Relaxed structures: In0.625Ga0.375As/In0.625Al0.375As0.4375P0.5625 on In0.5Al0.5As(001)

Each layer is strained to the substrate's lattice, and an alloy is one quasirandom cell.

Bulk In0.625Al0.375As0.4375P0.5625, strained in its (001) plane (6 Al, 7 As, 10 In and 9 P atoms), relaxed in r2SCAN+rVV10:
32
Lattice="8.3099 0 0 0 8.3099 0 0 0 11.4625" pbc="T T T"
In 8.268 0.086 0.644
Al 4.206 0.044 0.7
In 4.2 4.109 0.71
In 8.26 4.063 0.661
As 2.174 0.027 2.078
P 6.14 0.029 2.085
As 2.058 4.135 2.203
P 6.247 4.134 2.204
In 6.198 2.05 3.644
In 6.237 6.266 3.608
In 2.108 2.038 3.73
In 2.065 6.277 3.698
P 8.284 1.969 5.096
P 4.18 2.08 5.205
P 8.279 6.339 5.153
As 4.18 6.223 5.267
Al 8.254 0.033 6.452
Al 4.207 0.081 6.503
Al 4.165 4.064 6.543
In 8.301 4.122 6.49
As 2.063 0.114 7.766
P 6.244 0.12 7.776
P 2.176 4.039 7.876
P 6.135 4.04 7.88
Al 6.252 2.053 9.208
In 2.12 6.224 9.215
In 6.196 6.263 9.162
Al 2.059 2.087 9.256
P 8.293 2.084 10.498
As 4.175 1.973 10.612
As 8.293 6.221 10.679
As 4.18 6.332 10.8

A superlattice of the two layers (7 Al, 34 As, 7 Ga, 34 In and 14 P atoms), relaxed in r2SCAN:
96
Lattice="8.3099 0 0 0 8.3099 0 0 0 35.1225" pbc="T T T"
In 4.154 0.033 0.842
Ga 4.157 4.122 0.782
In 8.308 4.167 0.75
In 8.304 8.304 0.798
As 2.177 4.151 2.224
As 6.132 4.152 2.208
As 2.062 8.309 2.377
As 6.243 8.309 2.364
In 6.204 2.125 3.837
In 6.192 6.181 3.833
In 2.109 2.123 3.875
In 2.121 6.183 3.87
As 8.289 2.186 5.375
As 8.289 6.119 5.361
As 4.181 2.076 5.473
As 4.181 6.23 5.479
Ga 4.199 0 6.825
Ga 4.187 4.152 6.808
Ga 8.265 4.156 6.801
In 8.265 8.304 6.806
As 2.071 4.155 8.057
As 6.225 4.154 8.23
As 2.181 8.308 8.173
As 6.128 8.308 8.348
In 2.11 2.12 9.656
Ga 6.193 2.118 9.659
In 2.11 6.188 9.658
Ga 6.193 6.189 9.661
As 8.21 2.09 11.041
As 8.21 6.218 11.043
As 4.251 2.193 11.155
As 4.251 6.114 11.154
In 8.27 0.001 12.582
Ga 4.206 4.154 12.622
In 8.282 4.153 12.63
In 4.194 8.308 12.579
As 2.198 4.153 14.042
As 6.13 4.153 14.116
As 2.08 8.309 14.087
As 6.229 -0.001 14.166
In 2.132 2.081 15.647
In 2.127 6.226 15.645
In 6.189 2.085 15.689
In 6.196 6.223 15.686
As 0.012 2.103 17.157
As 0.012 6.206 17.16
As 4.154 1.986 17.304
As 4.155 6.326 17.288
In 8.276 0.004 18.687
In 8.282 4.155 18.742
Al 4.203 8.303 18.723
In 4.181 4.165 18.752
As 2.182 8.298 20.104
P 6.135 8.301 20.099
P 6.237 4.164 20.223
As 2.07 4.167 20.265
In 6.199 2.047 21.616
In 6.223 6.265 21.65
In 2.109 2.026 21.717
In 2.077 6.288 21.758
P 8.281 1.965 23.068
P 4.184 2.078 23.179
P 8.274 6.337 23.164
As 4.185 6.223 23.301
Al 8.251 0.038 24.426
Al 4.21 0.092 24.483
Al 4.166 4.051 24.525
In 8.301 4.112 24.465
As 2.062 0.121 25.718
P 6.246 0.126 25.732
P 2.176 4.037 25.84
P 6.137 4.038 25.845
Al 6.255 2.048 27.149
In 6.195 6.271 27.104
Al 2.058 2.083 27.197
In 2.124 6.234 27.157
P 8.292 2.071 28.415
As 4.177 1.96 28.527
As 8.294 6.233 28.608
As 4.182 6.345 28.733
In 8.269 0.095 30.035
In 8.252 4.054 30.006
Al 4.21 0.056 30.09
In 4.207 4.098 30.052
As 2.176 0.053 31.459
P 6.14 0.051 31.472
As 2.059 4.118 31.505
P 6.246 4.118 31.535
In 6.24 6.247 32.919
In 6.197 2.077 33.028
In 2.057 6.247 32.981
In 2.108 2.08 33.092
P 8.29 6.259 34.419
P 8.293 2.057 34.46
As 4.164 6.149 34.515
P 4.167 2.165 34.568
